Relaxed structures from a DFT study of OH adsorbed on hydroxylated bixbyite Y2O3(111), with 3.1 bridging OH per nm²

They can include metastable forms and reference structures, such as a clean host or a free molecule. Learned potentials proposed many of the starting structures, and made any amorphous part.

A slab (H13O79Y48, net moment 1 μB), relaxed in r2SCAN+rVV10 with the first 49 atoms held:
140
Lattice="14.9658 0 0 -7.4829 12.9608 0 0 0 28" pbc="T T F"
H -1.825 3.313 5.002
H 5.525 9.718 5.001
H -3.696 12.884 5
H 0.259 6.599 5.153
H -1.896 9.438 5.152
H 1.629 9.884 5.155
O -1.912 3.443 5.949
O 5.454 9.578 5.948
O -3.539 12.895 5.947
O 0.044 6.606 6.089
O -1.782 9.615 6.089
O 1.737 9.692 6.09
O 3.625 6.319 6.573
O -3.821 6.657 6.573
O 0.195 12.936 6.573
O 10.947 0.073 6.771
O 9.253 3.142 6.771
O 2.075 3.438 6.77
O 5.58 3.372 6.772
O 7.615 6.438 6.772
O 9.425 9.44 6.77
Y -1.958 5.545 7.085
Y 3.656 8.487 7.086
Y -1.699 11.879 7.085
Y 3.739 2.058 7.239
Y 7.326 2.067 7.162
Y 11.31 2.204 7.24
Y 9.509 5.306 7.162
Y 5.612 5.577 7.162
Y 7.397 8.688 7.24
Y 1.765 5.472 7.426
Y -0.001 8.637 7.362
Y -3.624 8.691 7.426
Y 1.857 11.748 7.427
Y 0.221 2.395 7.503
Y -5.519 11.567 7.505
Y 5.295 11.95 7.504
O 1.839 0.818 7.775
O 13.335 1.179 7.775
O 7.274 10.954 7.776
O 5.481 0.798 8.087
O 11.531 4.343 8.086
O -0.264 4.528 8.118
O 5.435 7.81 8.087
O 3.69 10.464 8.118
O -3.429 10.92 8.118
O -1.657 7.545 8.301
O 1.773 7.75 8.301
O -0.12 10.617 8.302
O 7.574 2.28 9.301
O 5.702 5.238 9.315
O 9.197 5.378 9.296
O 11.026 1.926 9.476
O 3.64 2.438 9.48
O 7.794 8.582 9.493
O 2.047 5.154 9.647
O -4.027 8.6 9.645
O 1.965 12.154 9.63
O 0.232 2.156 9.732
O -5.739 11.691 9.733
O 5.489 12.113 9.72
Y 2.097 0.946 10.109
Y 13.095 1.351 10.103
Y 7.24 10.675 10.079
Y 5.615 1.331 10.19
Y 10.992 4.183 10.186
Y 0.007 4.33 10.322
Y 7.492 4.292 10.332
Y 5.875 7.43 10.263
Y -3.756 10.781 10.32
Y 3.711 10.822 10.307
Y 9.131 1.207 10.486
Y 3.981 4.426 10.479
Y 1.876 7.31 10.536
Y 9.352 7.276 10.49
Y -2.096 7.681 10.547
Y 0.197 10.939 10.521
O -0.2 6.5 10.936
O 1.936 9.542 10.917
O 5.458 9.552 10.864
O -1.771 9.905 10.921
O 4.018 0.014 11.01
O 12.934 3.475 11.012
O 3.918 6.679 11.139
O 7.176 0.053 11.197
O 11.32 6.189 11.2
O 7.482 6.242 11.341
O 5.79 3.212 11.396
O 9.28 3.362 11.387
O 13.174 0.846 12.342
O 1.628 1.098 12.344
O 7.573 10.927 12.364
O 0.281 4.124 12.523
O -4.084 10.652 12.532
O 9.543 0.778 12.576
O 3.472 4.321 12.613
O 9.436 7.845 12.599
O 3.776 11.045 12.558
O 5.591 7.663 12.728
O 1.749 7.491 12.877
O -1.818 7.801 12.867
O 0.159 10.633 12.866
Y 5.66 9.818 13.111
Y -1.759 3.16 13.211
Y -0.159 6.24 13.174
Y 2.082 9.711 13.166
Y -2.014 10.002 13.16
Y -3.89 12.896 13.211
Y 7.469 12.946 13.283
Y 3.812 6.405 13.396
Y -3.757 6.559 13.422
Y 0.072 12.9 13.425
Y 9.355 3.052 13.54
Y 7.536 6.568 13.498
Y 11.325 0.121 13.566
Y 1.952 3.1 13.574
Y 5.466 3.256 13.569
Y 9.178 9.712 13.6
O 7.37 2.144 13.937
O -2.048 5.2 13.868
O 9.374 5.256 13.888
O -1.969 12.143 13.872
O 3.78 1.949 14.103
O 11.354 2.293 14.084
O 5.736 5.326 14.116
O 7.282 8.704 14.264
O -0.048 2.024 14.547
O 3.789 8.766 14.47
O 5.745 11.899 14.557
O -5.714 11.977 14.561
O 1.806 5.208 14.692
O -3.882 8.74 14.688
O 2.002 11.938 14.681
H 4.001 8.857 15.401
H -0.283 2.034 15.478
H 5.881 11.657 15.476
H -5.598 12.189 15.491
H 1.744 5.323 15.644
H -3.735 8.734 15.638
H 1.941 11.794 15.629

A slab (H13O79Y48, net moment 1 μB), relaxed in r2SCAN+rVV10 with the first 49 atoms held:
140
Lattice="14.9658 0 0 -7.4829 12.9608 0 0 0 28" pbc="T T F"
H -1.825 3.313 5.002
H 5.525 9.718 5.001
H -3.696 12.884 5
H 0.259 6.599 5.153
H -1.896 9.438 5.152
H 1.629 9.884 5.155
O -1.912 3.443 5.949
O 5.454 9.578 5.948
O -3.539 12.895 5.947
O 0.044 6.606 6.089
O -1.782 9.615 6.089
O 1.737 9.692 6.09
O 3.625 6.319 6.573
O -3.821 6.657 6.573
O 0.195 12.936 6.573
O 10.947 0.073 6.771
O 9.253 3.142 6.771
O 2.075 3.438 6.77
O 5.58 3.372 6.772
O 7.615 6.438 6.772
O 9.425 9.44 6.77
Y -1.958 5.545 7.085
Y 3.656 8.487 7.086
Y -1.699 11.879 7.085
Y 3.739 2.058 7.239
Y 7.326 2.067 7.162
Y 11.31 2.204 7.24
Y 9.509 5.306 7.162
Y 5.612 5.577 7.162
Y 7.397 8.688 7.24
Y 1.765 5.472 7.426
Y -0.001 8.637 7.362
Y -3.624 8.691 7.426
Y 1.857 11.748 7.427
Y 0.221 2.395 7.503
Y -5.519 11.567 7.505
Y 5.295 11.95 7.504
O 1.839 0.818 7.775
O 13.335 1.179 7.775
O 7.274 10.954 7.776
O 5.481 0.798 8.087
O 11.531 4.343 8.086
O -0.264 4.528 8.118
O 5.435 7.81 8.087
O 3.69 10.464 8.118
O -3.429 10.92 8.118
O -1.657 7.545 8.301
O 1.773 7.75 8.301
O -0.12 10.617 8.302
O 7.568 2.314 9.306
O 5.688 5.242 9.311
O 9.178 5.406 9.305
O 11.021 1.93 9.476
O 3.643 2.443 9.485
O 7.778 8.579 9.479
O 2.047 5.156 9.647
O -4.035 8.605 9.642
O 1.988 12.152 9.643
O 0.231 2.143 9.736
O -5.735 11.684 9.735
O 5.504 12.08 9.73
Y 2.102 0.947 10.116
Y 13.089 1.345 10.109
Y 7.25 10.662 10.113
Y 5.615 1.344 10.188
Y 10.996 4.193 10.188
Y 5.833 7.42 10.191
Y 0.008 4.315 10.333
Y 7.488 4.326 10.338
Y -3.741 10.782 10.315
Y 3.733 10.803 10.323
Y 9.128 1.218 10.487
Y 3.963 4.44 10.509
Y 1.871 7.295 10.536
Y 9.347 7.302 10.491
Y -2.097 7.679 10.538
Y 0.223 10.939 10.535
O -0.221 6.48 10.914
O 1.97 9.523 10.908
O -1.752 9.904 10.909
O 4.026 0.012 11.009
O 12.933 3.476 11.001
O 5.484 9.456 11.008
O 7.18 0.064 11.188
O 11.316 6.195 11.192
O 3.937 6.694 11.201
O 5.8 3.245 11.386
O 9.27 3.398 11.385
O 7.39 6.331 11.39
O 13.162 0.86 12.329
O 7.615 10.978 12.342
O 1.673 1.109 12.364
O 0.283 4.116 12.541
O -4.051 10.65 12.526
O 3.768 11.134 12.528
O 9.521 0.829 12.585
O 3.458 4.263 12.633
O 9.475 7.852 12.591
O 1.639 7.473 12.848
O -1.828 7.804 12.855
O 0.191 10.653 12.854
Y 2.175 9.669 13.148
Y -1.969 10.007 13.148
Y -1.782 3.161 13.225
Y -0.197 6.229 13.16
Y 5.622 9.86 13.217
Y -3.901 12.835 13.195
Y 14.952 0.006 13.274
Y 3.63 6.444 13.43
Y -3.732 6.589 13.428
Y 0.073 12.913 13.422
Y 9.357 3.063 13.537
Y 5.514 3.412 13.518
Y 7.667 6.599 13.537
Y 11.312 0.149 13.569
Y 1.92 3.064 13.643
Y 9.167 9.741 13.594
O 7.351 2.213 13.929
O -2.068 5.205 13.876
O 9.396 5.274 13.922
O 5.727 5.533 13.928
O 4.006 8.575 13.878
O -1.964 12.145 13.869
O 3.943 1.955 14.052
O 11.335 2.315 14.087
O 7.281 8.685 14.103
O -0.174 2.028 14.491
O 5.734 11.897 14.546
O -5.725 11.962 14.537
O 1.834 5.257 14.688
O -3.897 8.727 14.694
O 2.013 11.978 14.693
H -0.078 2.008 15.447
H -5.586 12.463 15.352
H 5.871 11.718 15.48
O 2.353 1.744 15.563
H 1.744 5.339 15.641
H -3.748 8.752 15.643
H 1.954 11.841 15.642
H 3.123 1.884 16.125
